Relaxed point defects in InSb2S4I (C2/m)

Each is one defect in a periodic cell, named by the atoms that it adds and removes. Nearby atoms may have rearranged, and its site needn't be the most stable one. Unless it was free, the lattice is the bulk crystal's, which may come from another functional.

One interstitial In atom (I6In7S24Sb12, charge +3), loosely relaxed in r2SCAN+rVV10:
49
Lattice="0 11.7016 0 -10.4067 5.8508 -0.1588 -6.4912 0 10.2149" pbc="T T T"
In -0.045 3.889 0.012
S -8.422 7.943 0.143
S -8.43 11.553 0.155
S -8.404 15.609 0.213
Sb -6.675 5.761 0.964
Sb -6.66 9.748 0.987
Sb -6.69 13.764 0.973
S -4.762 3.897 1.238
S -4.543 7.743 1.278
S -4.529 11.762 1.275
S -11.107 5.866 1.928
S -11.106 13.633 1.932
Sb -2.485 1.813 2.214
Sb -2.468 5.979 2.235
S -11.195 9.755 2.215
Sb -2.392 9.752 2.167
S -8.391 3.896 3.383
S -8.336 7.829 3.503
S -8.348 11.682 3.508
In -9.824 5.873 4.264
In -9.834 13.629 4.282
In -9.724 9.747 4.438
I -5.184 1.959 4.662
I -5.203 5.856 4.662
I -5.202 9.755 4.715
I -11.79 7.795 5.412
I -11.807 11.69 5.421
I -11.805 15.601 5.37
In -7.268 3.904 5.637
In -7.172 7.777 5.82
In -7.167 11.729 5.814
S -8.658 5.82 6.582
S -8.649 13.677 6.587
S -8.611 9.754 6.7
Sb -14.527 7.67 7.838
S -5.798 3.893 7.863
Sb -14.508 11.835 7.867
Sb -14.609 15.598 7.915
S -5.889 7.783 8.157
S -5.893 11.721 8.155
S -12.443 5.905 8.8
S -12.228 9.752 8.835
S -12.466 13.587 8.802
Sb -10.328 3.904 9.084
Sb -10.306 7.884 9.114
Sb -10.303 11.587 9.105
S -8.561 2.096 9.927
S -8.567 5.706 9.933
S -8.587 9.741 9.87

One interstitial In atom (I6In7S24Sb12, charge +1), relaxed in r2SCAN+rVV10:
49
Lattice="0 11.7016 0 -10.4067 5.8508 -0.1588 -6.4912 0 10.2149" pbc="T T T"
S -8.353 7.815 0.178
S -8.398 11.76 0.168
S -8.41 15.579 0.177
Sb -6.639 5.921 0.94
Sb -6.634 9.738 0.934
Sb -6.672 13.669 0.959
S -4.564 3.925 1.242
S -4.53 7.818 1.243
S -4.574 11.707 1.25
S -11.056 5.854 1.959
S -11.058 9.78 1.969
Sb -2.319 1.971 2.149
Sb -2.477 5.77 2.142
Sb -2.466 9.863 2.179
S -11.292 13.668 2.387
S -8.367 7.815 3.353
S -8.352 3.866 3.502
S -8.358 11.764 3.508
In -9.779 5.845 4.271
In -9.782 9.776 4.281
I -5.143 5.836 4.518
I -5.153 9.814 4.512
In -9.767 13.666 4.501
I -5.149 1.97 4.641
I -11.739 7.808 5.405
In -7.128 7.818 5.547
I -11.74 11.665 5.529
I -11.758 15.643 5.531
In -7.11 3.926 5.772
In -7.113 11.698 5.775
S -8.535 5.911 6.536
S -8.54 9.713 6.55
S -8.527 13.661 6.696
S -5.583 7.819 7.65
Sb -14.578 7.814 7.904
Sb -14.425 11.622 7.881
Sb -14.404 15.724 7.902
S -5.839 3.927 8.086
S -5.835 11.704 8.085
S -12.332 5.857 8.81
S -12.323 9.779 8.808
S -12.369 13.669 8.81
Sb -10.255 3.865 9.114
Sb -10.23 7.819 9.094
Sb -10.264 11.755 9.125
S -8.542 1.969 9.875
S -8.485 5.905 9.867
S -8.508 9.729 9.887
In -6.493 7.824 10.197

One interstitial In atom (I6In7S24Sb12, charge +2, atomic moments summing to 0.6 μB), relaxed in r2SCAN+rVV10:
49
Lattice="0 11.7016 0 -10.4067 5.8508 -0.1588 -6.4912 0 10.2149" pbc="T T T"
In -0.046 3.898 0.013
S -8.434 7.902 0.159
S -8.447 11.599 0.174
S -8.394 15.604 0.21
Sb -6.668 5.792 0.959
Sb -6.696 9.749 0.981
Sb -6.677 13.733 0.969
S -4.678 3.897 1.247
S -4.572 7.758 1.273
S -4.558 11.745 1.268
S -11.106 5.86 1.947
S -11.105 13.641 1.952
Sb -2.498 1.825 2.19
Sb -2.476 5.966 2.21
Sb -2.392 9.754 2.158
S -11.249 9.75 2.307
S -8.407 3.901 3.378
S -8.37 7.84 3.509
S -8.379 11.664 3.512
In -9.83 5.875 4.277
In -9.83 13.628 4.286
In -9.772 9.747 4.479
I -5.177 1.941 4.603
I -5.206 5.868 4.602
I -5.209 9.765 4.692
I -11.787 15.592 5.389
I -11.8 7.782 5.482
I -11.814 11.707 5.479
In -7.223 3.898 5.601
In -7.166 7.78 5.802
In -7.168 11.729 5.799
S -8.621 5.808 6.568
S -8.622 13.689 6.576
S -8.59 9.753 6.704
S -5.744 3.899 7.772
Sb -14.517 7.683 7.862
Sb -14.494 11.822 7.894
Sb -14.604 15.596 7.923
S -5.887 7.788 8.131
S -5.89 11.71 8.131
S -12.42 5.891 8.808
S -12.315 9.752 8.834
S -12.434 13.605 8.812
Sb -10.295 3.901 9.1
Sb -10.322 7.856 9.122
Sb -10.315 11.615 9.112
S -8.545 2.051 9.909
S -8.555 5.748 9.916
S -8.597 9.745 9.871

I in place of one S atom (I7In6S23Sb12, charge +1), loosely relaxed in r2SCAN+rVV10:
48
Lattice="0 11.7016 0 -10.4067 5.8508 -0.1588 -6.4912 0 10.2149" pbc="T T T"
S -8.345 7.809 0.22
S -8.36 11.702 0.231
S -8.343 15.604 0.227
Sb -6.737 5.853 0.898
Sb -6.64 9.791 0.921
Sb -6.632 13.613 0.921
S -4.507 3.868 1.245
S -4.499 7.834 1.243
S -4.547 11.703 1.226
I -10.84 5.85 1.711
S -11.045 9.778 1.915
S -11.047 13.623 1.913
Sb -2.539 2.162 2.015
Sb -2.543 9.532 2.013
Sb -2.305 5.849 2.133
S -8.25 3.927 3.544
S -8.254 7.781 3.546
S -8.281 11.705 3.479
In -9.759 9.738 4.255
In -9.758 13.667 4.256
In -9.68 5.848 4.476
I -5.122 1.953 4.687
I -5.132 5.867 4.717
I -5.127 9.778 4.69
I -11.733 7.779 5.373
I -11.746 11.694 5.391
I -11.742 15.607 5.369
In -7.092 3.878 5.848
In -7.161 11.704 5.806
In -7.093 7.832 5.851
S -8.63 9.749 6.589
S -8.625 13.651 6.587
S -8.533 5.851 6.712
Sb -14.583 7.787 7.924
Sb -14.579 11.698 7.941
Sb -14.586 15.609 7.927
S -5.893 11.701 8.127
S -5.872 3.878 8.174
S -5.873 7.819 8.181
S -12.364 5.848 8.798
S -12.349 9.76 8.776
S -12.352 13.642 8.774
Sb -10.228 3.919 9.07
Sb -10.226 7.765 9.066
Sb -10.3 11.696 9.053
S -8.58 1.992 9.782
S -8.541 5.845 9.844
S -8.583 9.705 9.779

I in place of one Sb atom (I7In6S24Sb11, charge +2), loosely relaxed in r2SCAN+rVV10:
48
Lattice="0 11.7016 0 -10.4067 5.8508 -0.1588 -6.4912 0 10.2149" pbc="T T T"
S -8.339 7.817 0.316
S -8.334 11.711 0.306
S -8.336 15.599 0.309
Sb -6.577 5.857 0.946
Sb -6.677 9.765 0.958
Sb -6.683 13.648 0.957
S -4.384 3.984 1.183
S -4.396 7.734 1.2
S -4.433 11.7 1.281
S -11.082 5.857 1.769
I -2.22 5.855 1.875
S -10.966 9.795 1.89
S -10.971 13.607 1.897
Sb -2.411 1.955 2.019
Sb -2.414 9.76 2.02
S -8.342 3.964 3.629
S -8.35 7.736 3.629
S -8.276 11.705 3.569
In -9.987 5.845 4.064
In -9.801 9.777 4.333
In -9.803 13.624 4.335
I -5.154 1.949 4.716
I -5.144 9.763 4.711
I -5.177 5.855 4.77
I -11.785 7.779 5.366
I -11.777 15.615 5.386
I -11.752 11.695 5.472
In -7.072 3.836 5.875
In -7.069 7.877 5.871
In -7.144 11.7 5.886
S -8.639 9.738 6.643
S -8.634 13.66 6.645
S -8.549 5.856 6.78
Sb -14.584 7.794 8.013
Sb -14.614 11.703 7.97
Sb -14.585 15.612 8.006
S -5.889 3.898 8.244
S -5.885 7.811 8.237
S -5.883 11.701 8.215
S -12.376 5.856 8.777
S -12.363 9.78 8.828
S -12.359 13.618 8.831
S -8.479 5.846 8.865
Sb -10.319 3.783 8.953
Sb -10.333 7.894 8.965
Sb -10.19 11.691 9.093
S -8.534 1.967 9.768
S -8.536 9.72 9.77

I in place of one Sb atom (I7In6S24Sb11, charge -2), loosely relaxed in r2SCAN+rVV10:
48
Lattice="0 11.7016 0 -10.4067 5.8508 -0.1588 -6.4912 0 10.2149" pbc="T T T"
S -8.403 7.697 0.12
S -8.499 11.701 0.135
S -8.401 15.693 0.121
Sb -6.722 5.836 0.878
Sb -6.751 9.743 0.895
Sb -6.733 13.623 0.886
S -4.807 3.721 1.197
S -4.81 7.976 1.212
S -4.757 11.699 1.232
S -10.584 9.379 1.834
S -10.616 14.044 1.842
S -10.92 5.867 1.976
Sb -2.039 2.035 2.173
Sb -2.054 9.705 2.176
I -2.584 5.846 2.306
S -8.201 11.721 3.407
S -8.121 4.005 3.558
S -8.113 7.725 3.566
In -9.668 9.73 4.135
In -9.681 13.7 4.136
In -9.683 5.863 4.334
I -5.101 1.981 4.628
I -5.107 9.775 4.631
I -5.124 5.871 4.796
I -11.693 11.687 5.312
I -11.713 7.789 5.413
I -11.713 15.604 5.419
In -7.127 11.716 5.729
In -7.134 3.908 5.887
In -7.133 7.819 5.893
S -8.657 9.794 6.505
S -8.658 13.629 6.502
S -8.616 5.86 6.722
Sb -14.613 7.766 7.878
Sb -14.609 15.604 7.88
Sb -14.534 11.68 7.957
S -5.94 11.695 8.037
S -5.906 3.823 8.133
S -5.904 7.861 8.133
S -12.492 9.779 8.717
S -12.488 13.61 8.703
S -12.327 5.849 8.758
Sb -10.359 3.851 9.178
Sb -10.363 7.806 9.193
Sb -10.269 11.685 9.19
S -8.574 1.911 9.851
S -8.574 9.788 9.855
S -8.726 5.842 10.125

I in place of one Sb atom (I7In6S24Sb11, charge -4), relaxed in r2SCAN+rVV10:
48
Lattice="0 11.7016 0 -10.4067 5.8508 -0.1588 -6.4912 0 10.2149" pbc="T T T"
S -8.335 7.693 0.099
S -8.43 15.701 0.148
S -8.519 11.62 0.213
Sb -6.608 5.809 0.845
Sb -6.686 9.697 0.902
Sb -6.766 13.64 0.875
S -4.878 3.694 1
S -4.69 7.863 1.192
S -4.764 11.734 1.28
S -10.402 9.318 1.84
S -10.987 5.906 1.911
S -10.898 13.822 1.928
Sb -2.138 2.421 2.224
Sb -2.109 9.752 2.196
I -2.75 5.233 2.792
S -8.12 3.923 3.462
S -8.238 11.751 3.465
S -8.014 7.83 3.553
In -9.61 5.912 4.013
In -9.697 9.761 4.185
In -9.775 13.717 4.153
I -5.114 2.012 4.605
I -5.108 9.82 4.661
I -5.219 5.956 4.971
I -11.739 7.866 5.339
I -11.776 15.633 5.355
I -11.578 11.776 5.725
In -7.136 11.747 5.751
In -7.178 3.954 5.857
In -7.202 7.789 5.963
S -8.826 5.855 6.437
S -8.64 9.797 6.549
S -8.649 13.692 6.496
Sb -14.627 7.791 7.858
Sb -14.653 15.569 7.915
Sb -14.507 11.666 8.049
S -5.952 11.718 8.044
S -5.962 3.775 8.134
S -5.95 7.854 8.219
S -12.316 5.867 8.692
S -12.479 9.809 8.738
S -12.61 13.523 8.685
Sb -10.19 3.944 9.018
Sb -10.219 7.673 9.137
Sb -10.306 11.704 9.234
S -8.66 5.788 9.693
S -8.584 2.042 9.871
S -8.573 9.794 9.875

I in place of one Sb atom (I7In6S24Sb11, charge +1, atomic moments summing to 0.7 μB), loosely relaxed in r2SCAN+rVV10:
48
Lattice="0 11.7016 0 -10.4067 5.8508 -0.1588 -6.4912 0 10.2149" pbc="T T T"
S -8.327 7.756 0.297
S -8.37 11.795 0.289
S -8.345 15.611 0.277
Sb -6.56 5.878 0.934
Sb -6.711 13.658 0.941
Sb -6.603 9.764 0.963
S -4.636 7.904 1.124
S -4.304 4.09 1.207
S -4.539 11.666 1.254
S -11.055 5.814 1.797
I -2.153 6.048 1.907
S -10.732 9.461 1.878
S -10.933 13.75 1.919
Sb -2.415 9.8 2.025
Sb -2.242 2.022 2.076
S -8.276 11.69 3.543
S -8.322 3.91 3.644
S -8.273 7.631 3.633
In -9.947 5.788 4.102
In -9.748 9.696 4.262
In -9.799 13.591 4.353
I -5.168 1.932 4.737
I -5.163 9.73 4.683
I -5.131 5.809 4.795
I -11.781 7.726 5.365
I -11.742 11.637 5.423
I -11.789 15.58 5.399
In -7.081 3.821 5.915
In -7.065 7.823 5.88
In -7.171 11.672 5.872
S -8.653 9.694 6.606
S -8.638 13.626 6.663
S -8.563 5.838 6.804
Sb -14.601 7.788 8.022
Sb -14.63 11.732 7.994
Sb -14.612 15.631 7.996
S -5.926 7.848 8.217
S -5.928 11.688 8.194
S -5.9 3.909 8.276
S -12.375 5.855 8.755
S -12.465 9.822 8.762
S -12.363 13.666 8.823
S -8.497 5.907 8.928
Sb -10.408 7.961 8.931
Sb -10.298 3.842 9.012
Sb -10.239 11.748 9.108
S -8.542 1.951 9.791
S -8.583 9.736 9.769

I in place of one Sb atom (I7In6S24Sb11, charge -1, atomic moments summing to 0.7 μB), relaxed in r2SCAN+rVV10:
48
Lattice="0 11.7016 0 -10.4067 5.8508 -0.1588 -6.4912 0 10.2149" pbc="T T T"
S -8.393 7.752 0.194
S -8.446 11.648 0.175
S -8.396 15.69 0.158
Sb -6.698 5.829 0.913
Sb -6.674 9.748 0.928
Sb -6.721 13.638 0.899
S -4.798 3.747 1.171
S -4.696 11.722 1.23
S -4.683 7.87 1.267
S -10.683 9.436 1.836
S -10.65 14.091 1.841
S -10.94 5.916 1.957
Sb -2.158 1.973 2.132
I -2.37 5.675 2.179
Sb -2.093 9.739 2.168
S -8.215 11.713 3.419
S -8.173 7.749 3.547
S -8.131 4.027 3.558
In -9.68 13.719 4.121
In -9.664 9.742 4.195
In -9.718 5.865 4.34
I -5.115 1.983 4.659
I -5.122 5.904 4.748
I -5.122 9.783 4.658
I -11.728 11.686 5.217
I -11.726 7.815 5.393
I -11.732 15.618 5.411
In -7.132 11.726 5.76
In -7.143 3.91 5.887
In -7.126 7.825 5.882
S -8.645 9.792 6.55
S -8.686 13.633 6.501
S -8.614 5.874 6.709
Sb -14.64 7.78 7.937
Sb -14.599 15.608 7.917
Sb -14.589 11.68 7.96
S -5.943 11.699 8.085
S -5.943 3.848 8.155
S -5.899 7.823 8.162
S -12.501 13.608 8.711
S -12.358 5.868 8.768
S -12.409 9.726 8.763
Sb -10.408 3.837 9.105
Sb -10.355 7.816 9.183
Sb -10.252 11.674 9.161
S -8.594 1.93 9.825
S -8.571 9.795 9.847
S -8.672 5.762 9.961

I in place of one Sb atom (I7In6S24Sb11, charge -3, atomic moments summing to 0.7 μB), loosely relaxed in r2SCAN+rVV10:
48
Lattice="0 11.7016 0 -10.4067 5.8508 -0.1588 -6.4912 0 10.2149" pbc="T T T"
S -8.399 7.767 0.126
S -8.456 15.67 0.137
S -8.504 11.633 0.192
Sb -6.664 5.818 0.854
Sb -6.701 9.716 0.924
Sb -6.763 13.663 0.898
S -4.879 3.758 1.081
S -4.693 7.829 1.23
S -4.744 11.74 1.293
S -10.956 5.867 1.884
S -10.616 9.47 1.861
S -10.927 13.801 1.952
Sb -2.136 2.099 2.165
Sb -2.164 9.692 2.18
I -2.588 5.12 2.906
S -8.135 3.937 3.419
S -8.107 7.85 3.474
S -8.293 11.738 3.47
In -9.626 5.895 4.072
In -9.723 9.757 4.24
In -9.775 13.737 4.172
I -5.107 2.006 4.593
I -5.12 9.84 4.634
I -5.166 5.971 4.768
I -11.716 7.863 5.346
I -11.747 15.679 5.368
In -7.12 3.948 5.781
I -11.536 11.802 5.825
In -7.146 11.761 5.752
In -7.138 7.829 5.854
S -8.695 5.874 6.436
S -8.618 13.722 6.488
S -8.603 9.781 6.556
Sb -14.651 7.81 7.88
Sb -14.627 15.582 7.905
Sb -14.482 11.686 8.022
S -5.943 3.845 8.072
S -5.912 7.831 8.131
S -5.946 11.722 8.051
S -12.367 5.87 8.713
S -12.573 13.55 8.721
S -12.457 9.812 8.769
Sb -10.214 3.968 9.087
Sb -10.218 7.667 9.171
Sb -10.364 11.675 9.208
S -8.673 5.795 9.757
S -8.584 2.012 9.851
S -8.591 9.751 9.877

I in place of one In atom (I7In5S24Sb12, charge +2), loosely relaxed in r2SCAN+rVV10:
48
Lattice="0 11.7016 0 -10.4067 5.8508 -0.1588 -6.4912 0 10.2149" pbc="T T T"
S -8.353 7.784 0.246
S -8.349 15.627 0.244
S -8.338 11.705 0.267
Sb -6.636 5.862 0.898
Sb -6.604 9.78 0.916
Sb -6.61 13.641 0.915
S -4.544 11.701 1.234
S -4.489 3.883 1.265
S -4.484 7.828 1.259
S -10.947 5.859 1.768
S -10.974 9.743 1.901
S -10.966 13.664 1.898
Sb -2.308 1.975 2.048
Sb -2.298 9.742 2.042
Sb -2.278 5.863 2.057
S -8.229 3.97 3.538
S -8.252 7.712 3.535
S -8.272 11.694 3.491
In -9.818 9.786 4.245
In -9.808 13.602 4.244
I -9.783 5.839 4.27
I -5.193 1.995 4.621
I -5.2 9.722 4.62
I -5.196 5.865 4.766
I -11.875 7.813 5.368
I -11.804 11.69 5.365
I -11.855 15.547 5.377
In -7.16 11.692 5.822
In -7.062 3.852 5.937
In -7.071 7.848 5.937
S -8.669 13.659 6.545
S -8.651 5.849 6.613
S -8.687 9.723 6.55
Sb -14.592 7.789 7.988
Sb -14.581 11.699 7.998
Sb -14.611 15.607 7.981
S -5.921 11.701 8.126
S -5.905 3.902 8.24
S -5.913 7.797 8.246
S -12.347 5.854 8.773
S -12.358 9.743 8.77
S -12.354 13.658 8.773
Sb -10.246 3.886 9.12
Sb -10.232 7.81 9.115
Sb -10.242 11.701 9.094
S -8.516 1.942 9.783
S -8.511 5.854 9.775
S -8.509 9.762 9.777

I in place of one In atom (I7In5S24Sb12, charge -2), loosely relaxed in r2SCAN+rVV10:
48
Lattice="0 11.7016 0 -10.4067 5.8508 -0.1588 -6.4912 0 10.2149" pbc="T T T"
S -8.45 7.89 0.308
S -8.511 11.702 0.276
S -8.442 15.556 0.308
Sb -6.86 5.931 1.128
Sb -6.784 9.78 1.138
Sb -6.775 13.72 1.156
S -4.672 3.881 1.336
S -4.7 7.802 1.334
S -4.465 11.706 1.331
S -11.202 5.828 1.441
S -11.006 9.72 1.945
S -11.003 13.661 1.923
Sb -2.465 1.964 2.009
Sb -2.455 9.717 2.014
Sb -2.217 5.846 2.08
S -7.771 3.404 3.325
S -7.748 8.303 3.324
S -8.279 11.704 3.495
I -9.888 5.859 3.572
In -9.703 9.666 4.276
In -9.721 13.715 4.272
I -4.985 5.877 4.671
I -4.884 1.908 4.846
I -4.908 9.88 4.832
I -11.649 11.64 5.358
I -11.779 15.338 5.619
In -7.058 3.905 5.7
In -7.039 7.805 5.702
I -11.716 7.969 5.746
In -7.084 11.707 5.771
S -8.621 5.852 6.118
S -8.495 9.735 6.58
S -8.51 13.664 6.574
Sb -14.59 7.801 7.99
Sb -14.609 11.696 8.048
Sb -14.605 15.591 8.005
S -5.921 3.905 8.093
S -5.929 7.784 8.1
S -5.897 11.703 8.179
S -12.553 5.855 8.946
S -12.412 9.792 8.878
S -12.401 13.613 8.867
Sb -10.461 7.788 9.139
Sb -10.47 11.699 9.109
Sb -10.444 3.898 9.151
S -8.68 2.055 9.773
S -8.631 5.836 9.788
S -8.694 9.633 9.778

I in place of one In atom (I7In5S24Sb12, charge -4), loosely relaxed in r2SCAN+rVV10:
48
Lattice="0 11.7016 0 -10.4067 5.8508 -0.1588 -6.4912 0 10.2149" pbc="T T T"
S -8.441 15.456 0.098
S -8.512 7.922 0.167
S -8.446 11.8 0.167
Sb -6.926 5.907 0.959
Sb -6.785 9.746 0.98
Sb -6.713 13.668 0.974
S -5.003 7.761 1.133
S -4.827 4.074 1.296
S -11.29 6.319 1.258
S -4.657 11.703 1.388
S -10.9 9.86 1.945
S -10.683 13.578 2.069
Sb -2.243 2.274 2.277
Sb -2.353 6.319 2.313
Sb -2.294 9.251 2.313
I -9.71 5.246 2.834
S -7.821 8.078 3.344
S -8.188 11.696 3.528
S -7.853 3.54 3.68
In -9.629 9.62 4.141
In -9.665 13.582 4.472
I -5.083 5.858 4.708
I -4.933 9.862 4.695
I -5.002 1.942 4.831
I -11.618 7.648 5.191
I -11.663 11.536 5.48
I -11.684 15.338 5.596
In -7.229 7.663 5.739
In -7.034 11.628 5.794
In -7.273 3.954 6.063
S -8.58 9.703 6.535
S -8.689 5.864 6.636
S -8.526 13.51 6.751
Sb -14.496 7.786 7.942
Sb -14.612 11.736 7.932
Sb -14.536 15.565 7.866
S -5.937 7.803 7.996
S -5.824 11.654 8.11
S -5.873 3.957 8.176
S -12.662 5.87 8.738
S -12.421 9.864 8.777
S -12.287 13.646 8.852
Sb -10.361 7.837 9.121
Sb -10.384 4.054 9.235
Sb -10.345 11.777 9.324
S -8.753 2.263 9.908
S -8.689 6.031 10.012
S -8.707 9.539 10.01

I in place of one In atom (I7In5S24Sb12, charge +1, atomic moments summing to 0.7 μB), loosely relaxed in r2SCAN+rVV10:
48
Lattice="0 11.7016 0 -10.4067 5.8508 -0.1588 -6.4912 0 10.2149" pbc="T T T"
S -8.374 7.811 0.257
S -8.364 11.706 0.263
S -8.354 15.627 0.25
Sb -6.652 5.895 0.918
Sb -6.637 9.808 0.943
Sb -6.637 13.701 0.942
S -4.545 3.902 1.263
S -4.508 7.829 1.257
S -4.542 11.698 1.258
S -10.988 5.904 1.762
S -10.997 9.758 1.92
S -10.968 13.67 1.869
Sb -2.328 2.004 2.081
Sb -2.274 5.891 2.055
Sb -2.307 9.766 2.062
S -7.979 3.612 3.414
S -8.254 7.8 3.519
S -8.278 11.568 3.516
I -9.757 5.926 4.214
In -9.704 13.591 4.184
In -9.888 9.755 4.333
I -5.13 1.834 4.686
I -5.164 5.81 4.709
I -5.158 9.66 4.671
I -11.783 11.836 5.349
I -11.778 15.64 5.343
I -11.977 8.065 5.479
In -7.06 3.799 5.821
In -7.067 7.812 5.902
In -7.17 11.662 5.85
S -8.617 5.807 6.524
S -8.652 9.694 6.607
S -8.655 13.633 6.557
Sb -14.598 7.792 7.992
Sb -14.587 11.688 7.995
Sb -14.602 15.601 7.977
S -5.911 3.897 8.17
S -5.906 7.79 8.219
S -5.916 11.679 8.155
S -12.369 5.871 8.786
S -12.382 9.749 8.799
S -12.361 13.66 8.782
Sb -10.287 3.891 9.114
Sb -10.255 7.825 9.107
Sb -10.258 11.718 9.116
S -8.554 1.967 9.808
S -8.54 5.854 9.773
S -8.53 9.765 9.795

I in place of one In atom (I7In5S24Sb12, charge -1, atomic moments summing to 0.7 μB), loosely relaxed in r2SCAN+rVV10:
48
Lattice="0 11.7016 0 -10.4067 5.8508 -0.1588 -6.4912 0 10.2149" pbc="T T T"
S -8.429 7.843 0.276
S -8.463 11.68 0.264
S -8.401 15.573 0.263
Sb -6.744 5.885 1.003
Sb -6.768 9.77 1.04
Sb -6.721 13.721 1.084
S -4.64 3.889 1.281
S -4.628 7.79 1.307
S -4.491 11.686 1.323
S -11.105 5.864 1.67
S -10.99 13.656 1.871
S -11.013 9.734 1.953
Sb -2.398 1.963 2.063
Sb -2.243 5.864 2.074
Sb -2.395 9.732 2.067
S -7.821 3.464 3.275
S -7.991 8.151 3.397
S -8.273 11.644 3.506
I -9.835 5.955 3.993
In -9.685 13.688 4.187
In -9.804 9.737 4.34
I -5.067 5.821 4.652
I -4.968 1.796 4.796
I -5.068 9.751 4.751
I -11.696 11.804 5.336
I -11.826 15.491 5.436
In -7.042 3.856 5.663
I -11.887 8.16 5.722
In -7.076 7.826 5.769
In -7.147 11.725 5.822
S -8.604 5.83 6.311
S -8.586 13.712 6.549
S -8.555 9.749 6.621
Sb -14.603 7.792 7.967
Sb -14.591 11.675 8.02
Sb -14.601 15.577 7.973
S -5.917 3.892 8.075
S -5.914 7.774 8.133
S -5.909 11.675 8.169
S -12.462 5.855 8.85
S -12.38 13.615 8.816
S -12.415 9.755 8.882
Sb -10.384 3.865 9.113
Sb -10.361 7.8 9.147
Sb -10.38 11.686 9.137
S -8.632 1.996 9.808
S -8.607 5.823 9.787
S -8.619 9.691 9.813

I in place of one In atom (I7In5S24Sb12, charge -3, atomic moments summing to 0.5 μB), loosely relaxed in r2SCAN+rVV10:
48
Lattice="0 11.7016 0 -10.4067 5.8508 -0.1588 -6.4912 0 10.2149" pbc="T T T"
S -8.391 7.988 0.235
S -8.414 11.752 0.227
S -8.397 15.473 0.157
Sb -6.705 13.698 0.941
Sb -6.763 5.971 0.982
Sb -6.673 9.789 1.018
S -4.761 4.056 1.216
S -4.753 7.751 1.242
S -11.176 6.383 1.315
S -4.495 11.737 1.357
S -11.002 9.88 1.922
S -10.981 13.602 2.038
Sb -2.371 2.167 2.175
Sb -2.253 5.919 2.195
Sb -2.321 9.661 2.211
I -9.607 5.19 2.915
S -7.904 8.134 3.387
S -8.328 11.668 3.566
S -7.902 3.445 3.669
In -9.719 9.597 4.257
In -9.809 13.546 4.448
I -5.128 5.853 4.678
I -5.06 1.937 4.845
I -4.971 9.875 4.758
I -11.666 7.626 5.22
I -11.772 11.498 5.463
I -11.777 15.339 5.54
In -7.255 7.642 5.754
In -7.083 11.622 5.818
In -7.304 3.932 6.062
S -8.724 5.84 6.619
S -8.582 9.685 6.613
S -8.589 13.504 6.728
Sb -14.551 15.616 7.915
Sb -14.513 7.825 7.966
S -5.925 7.806 8.042
Sb -14.653 11.741 7.963
S -5.909 3.938 8.195
S -5.829 11.713 8.173
S -12.615 5.926 8.753
S -12.334 9.84 8.826
S -12.322 13.613 8.81
Sb -10.353 4.033 9.115
Sb -10.273 7.881 9.143
Sb -10.303 11.783 9.221
S -8.731 2.244 9.835
S -8.609 5.925 9.894
S -8.587 9.64 9.931

S in place of one I atom (I5In6S25Sb12, charge -1), loosely relaxed in r2SCAN+rVV10:
48
Lattice="0 11.7016 0 -10.4067 5.8508 -0.1588 -6.4912 0 10.2149" pbc="T T T"
S -8.387 7.789 0.225
S -8.411 11.708 0.211
S -8.385 15.623 0.224
Sb -6.658 5.865 0.947
Sb -6.667 9.754 0.921
Sb -6.67 13.674 0.919
S -4.614 3.86 1.268
S -4.615 7.85 1.265
S -4.558 11.702 1.255
S -11.027 5.851 1.928
S -10.987 9.747 1.859
S -10.992 13.65 1.86
Sb -2.315 1.974 2.086
Sb -2.321 9.734 2.086
Sb -2.14 5.847 2.544
S -8.137 11.699 3.421
S -8.302 3.868 3.487
S -8.3 7.826 3.491
In -9.773 5.843 4.243
In -9.766 9.852 4.24
In -9.766 13.539 4.241
I -5.13 1.977 4.677
I -5.126 5.861 4.694
I -5.129 9.747 4.678
S -11.488 11.696 4.804
I -11.76 7.843 5.374
I -11.767 15.537 5.377
In -7.178 3.879 5.808
In -7.175 7.813 5.809
In -7.118 11.698 5.789
S -8.653 5.842 6.553
S -8.638 9.785 6.571
S -8.637 13.603 6.571
Sb -14.606 7.81 7.954
Sb -14.547 11.699 7.969
Sb -14.601 15.587 7.953
S -5.908 3.885 8.118
S -5.905 7.812 8.12
S -5.904 11.699 8.121
S -12.349 5.852 8.815
S -12.414 9.772 8.771
S -12.412 13.633 8.77
Sb -10.277 11.699 9.113
Sb -10.203 3.978 9.178
Sb -10.203 7.722 9.175
S -8.546 1.936 9.822
S -8.546 9.763 9.823
S -8.594 5.851 9.909

S in place of one Sb atom (I6In6S25Sb11, charge +1), loosely relaxed in r2SCAN+rVV10:
48
Lattice="0 11.7016 0 -10.4067 5.8508 -0.1588 -6.4912 0 10.2149" pbc="T T T"
S -8.341 7.824 0.228
S -8.319 11.707 0.193
S -8.342 15.587 0.23
Sb -6.595 5.849 0.938
Sb -6.658 9.69 0.92
Sb -6.65 13.717 0.922
S -4.559 3.897 1.252
S -4.56 7.806 1.257
S -4.344 11.717 1.321
S -1.782 5.861 1.724
S -10.984 10.027 1.816
S -10.98 13.425 1.815
Sb -2.474 1.91 2.04
S -11.127 5.839 1.955
Sb -2.453 9.75 2.053
S -8.399 3.872 3.505
S -8.408 7.839 3.507
S -8.285 11.705 3.534
In -9.854 5.85 4.284
In -9.797 13.593 4.349
In -9.803 9.813 4.357
I -5.225 5.862 4.639
I -5.165 1.97 4.692
I -5.17 9.749 4.692
I -11.824 11.693 5.337
I -11.788 7.812 5.394
I -11.793 15.571 5.386
In -7.189 3.916 5.811
In -7.193 7.789 5.811
In -7.127 11.703 5.833
S -8.622 9.764 6.646
S -8.623 13.637 6.643
S -8.66 5.846 6.65
Sb -14.592 7.804 7.931
Sb -14.636 11.7 7.929
Sb -14.59 15.593 7.933
S -5.903 3.887 8.134
S -5.902 7.814 8.134
S -5.872 11.703 8.17
S -12.346 5.848 8.793
S -12.269 9.773 8.808
S -12.27 13.64 8.8
Sb -10.302 3.84 9.11
Sb -10.292 7.846 9.119
Sb -10.13 11.695 9.095
S -8.499 1.979 9.819
S -8.404 5.859 9.813
S -8.503 9.719 9.82
